Relaxed surfaces of Zn2GeSiP4 (I-4)

Miller indices refer to the conventional cell with roughly a = 5.5 Å, c = 10.7 Å. A slab's termination, or an adsorbate's site, needn't be the most stable one. Unless it was free, the lattice is the bulk crystal's, which may come from another functional.

A (110) slab (3 Ge, 12 P, 3 Si and 6 Zn atoms), relaxed in r2SCAN with the first 8 atoms held:
24
Lattice="6.5355 0 0 -2.0525 6.2048 0 0 0 23.589" pbc="T T F"
P 0.034 2.357 10.797
Zn 0 0 10.862
Ge 2.242 3.102 10.862
P 2.256 5.433 10.926
Si 3.268 0 12.775
P 3.301 2.258 12.759
Zn -1.026 3.102 12.775
P -0.918 5.465 12.792
P 2.169 5.543 6.68
P -0.123 2.368 7.015
Zn 1.991 3.367 7.422
Ge 6.137 0.112 7.456
Si -1.021 3.108 8.926
P -0.945 5.37 8.906
Zn 1.293 6.193 8.856
P 3.385 2.353 8.976
P 2.284 5.44 14.603
Ge 6.526 0.018 14.705
P 0.061 2.35 14.78
Zn 2.329 3.083 14.797
Zn 3.01 0.247 16.222
Si 5.111 3.241 16.162
P -1.137 5.395 16.672
P 3.283 2.439 16.936

A (100) slab (4 Ge, 16 P, 4 Si and 8 Zn atoms), relaxed in r2SCAN:
32
Lattice="5.4128 0 0 0 10.595 0 0 0 24.6978" pbc="T T F"
P 3.695 3.213 6.947
P 2.006 1.671 7.034
Si 0.045 2.513 8.324
Ge 3.136 10.498 8.313
Zn 3.009 4.836 8.459
Zn 4.889 8.675 8.635
P 1.19 3.999 9.587
P 3.954 6.691 9.59
P 1.482 9.369 9.613
P 4.236 1.323 9.779
Zn 2.726 2.693 10.939
Ge 5.365 5.374 10.974
Si 2.623 7.965 10.956
Zn 0.112 10.576 11.113
P 1.313 6.708 12.269
P 3.994 9.245 12.311
P 1.394 1.411 12.429
P 4.125 3.948 12.387
Zn 2.595 5.279 13.585
Ge 2.754 0.076 13.724
Si 0.083 2.668 13.742
Zn 5.394 7.991 13.759
P 3.884 6.62 14.919
P 4.165 1.394 15.108
P 1.224 4.071 15.085
P 1.517 9.296 15.11
Zn 3.231 3.377 16.063
Zn 5.11 10.133 16.239
Ge 4.983 5.2 16.385
Si 2.661 7.811 16.374
P 0.7 6.968 17.664
P 4.425 8.51 17.751

A (102) slab (6 Ge, 24 P, 6 Si and 12 Zn atoms), relaxed in r2SCAN with the first 16 atoms held:
48
Lattice="5.4128 0 0 0 15.1476 0 0 0 23.5093" pbc="T T F"
Zn 2.706 1.771 10.8
P 1.387 3.725 10.781
Si 2.706 5.558 10.8
P 1.41 7.407 10.804
Ge 2.706 9.345 10.8
Zn 2.706 13.132 10.8
P 1.296 15.03 10.756
P 1.319 11.218 10.86
P 4.003 5.522 12.649
Zn 0 3.624 12.693
Zn 0 7.411 12.693
P 4.094 9.365 12.674
Si 0 11.198 12.693
P 4.116 13.047 12.697
Ge 0 14.984 12.693
P 4.026 1.71 12.753
P 1.234 7.667 6.723
P 1.104 3.75 6.778
P 1.364 11.252 6.827
P 1.184 15.015 6.985
Zn 2.351 1.907 7.4
Zn 2.286 5.656 7.365
Si 2.311 9.346 7.456
Ge 2.386 13.162 7.533
Ge 0.063 3.714 8.809
Zn 0.047 7.458 8.834
P 4.124 1.787 8.899
P 4.033 5.578 8.948
P 4.023 9.372 8.871
Zn 0.013 11.253 8.868
P 4.158 13.214 8.924
Si 0 15.11 8.895
P 1.312 11.188 14.531
P 1.411 3.511 14.594
Ge 2.699 5.422 14.597
P 1.387 7.366 14.616
Zn 2.707 9.299 14.613
P 1.398 15.006 14.597
Si 2.77 1.681 14.681
Zn 2.774 13.086 14.676
Si 5.075 7.371 15.943
Zn 5.057 3.486 16.089
Ge 5.012 11.184 16.071
Zn 5.003 14.905 16.113
P 3.986 5.568 16.547
P 3.767 1.654 16.637
P 4.045 9.177 16.662
P 3.918 12.939 16.817

A (211) slab (5 Ge, 20 P, 5 Si and 10 Zn atoms), relaxed in r2SCAN with the first 14 atoms held:
40
Lattice="6.5355 0 0 -0.189 10.0635 0 0 0 25.416" pbc="T T F"
P 2.067 2.152 10.744
Si 3.079 7.88 11.1
P 0.945 8.571 11.366
Ge 2.052 4.283 11.69
P 6.38 4.948 12.033
Zn 1.026 0.686 12.28
P 5.353 1.46 12.616
Zn 6.346 7.152 12.87
P 4.12 7.891 13.104
Si 5.32 3.555 13.46
P 3.187 4.246 13.726
Ge 4.105 10.021 14.05
P 2.086 0.623 14.393
Zn 3.079 6.424 14.64
Ge 4.419 3.65 7.001
P 2.076 3.507 7.207
P 0.826 0.157 7.71
P 6.21 6.557 8.112
Zn 2.71 9.632 8.236
Zn 1.671 5.501 8.388
Si 1.023 2.22 8.708
P 5.401 2.836 8.985
Ge -0.095 8.527 9.228
Zn 5.408 5.105 9.813
P 4.267 9.28 9.795
P 3.141 5.791 10.247
Zn 4.296 1.492 10.504
P 0.889 7.225 14.84
Zn 2.13 2.806 15.307
P 6.426 3.582 15.48
Si 0.851 9.197 15.874
P 5.414 0.011 16.15
Ge -0.056 5.758 16.303
Zn 4.913 2.316 16.69
P 4.336 6.443 16.718
Zn 3.769 8.618 17.19
Si 2.926 5.032 17.549
P 2.892 2.89 17.656
P 1.604 8.564 17.978
P 1.2 6.326 18.238

A (101) slab (6 Ge, 24 P, 6 Si and 12 Zn atoms), relaxed in r2SCAN with the first 22 atoms held:
48
Lattice="6.5355 0 0 -2.0525 9.8538 0 0 0 29.0464" pbc="T T F"
Zn 4.294 1.02 11.231
Zn 0 5.947 11.231
P 3.235 3.051 11.79
P -1.059 7.978 11.79
Zn 1.026 2.506 12.436
Zn 3.268 7.433 12.436
P -0.034 4.513 13.102
P 2.208 9.44 13.102
Ge 4.294 3.993 13.641
Ge 0 8.92 13.641
P 0.918 1.006 14.261
P 3.16 5.933 14.261
Si 5.32 0.553 14.846
Si 1.026 5.48 14.846
P 4.279 2.476 15.411
P -0.015 7.403 15.411
Zn 2.052 2.04 16.051
Zn 4.294 6.966 16.051
P 0.993 4.07 16.61
P 3.235 8.997 16.61
Zn 5.32 3.526 17.256
Zn 1.026 8.453 17.256
P 5.817 1.235 7.297
Zn 3.661 1.732 8.031
P 4.29 9.055 8.105
P 2.278 3.575 8.168
Ge 0.121 2.859 8.875
Ge 2.474 8.154 9.25
P 5.502 4.898 9.272
P 0.993 9.835 9.443
Si 3.423 4.39 9.931
Si -1.111 9.459 10.097
P 2.285 6.315 10.557
P -0.015 1.49 10.727
P 4.267 5.516 17.832
P 2.02 0.63 17.963
Ge 6.352 0.072 18.484
Ge 2.115 4.981 18.479
P 0.913 6.914 19.049
P 5.156 2.031 19.143
Si -1.13 6.117 19.68
Si 2.986 1.635 19.768
P 4.279 8.138 20.22
Zn -0.255 3.773 20.268
P 2.102 3.651 20.383
Zn 1.959 8.357 20.546
Zn -0.712 9.321 21.315
P 3.28 0.431 21.669
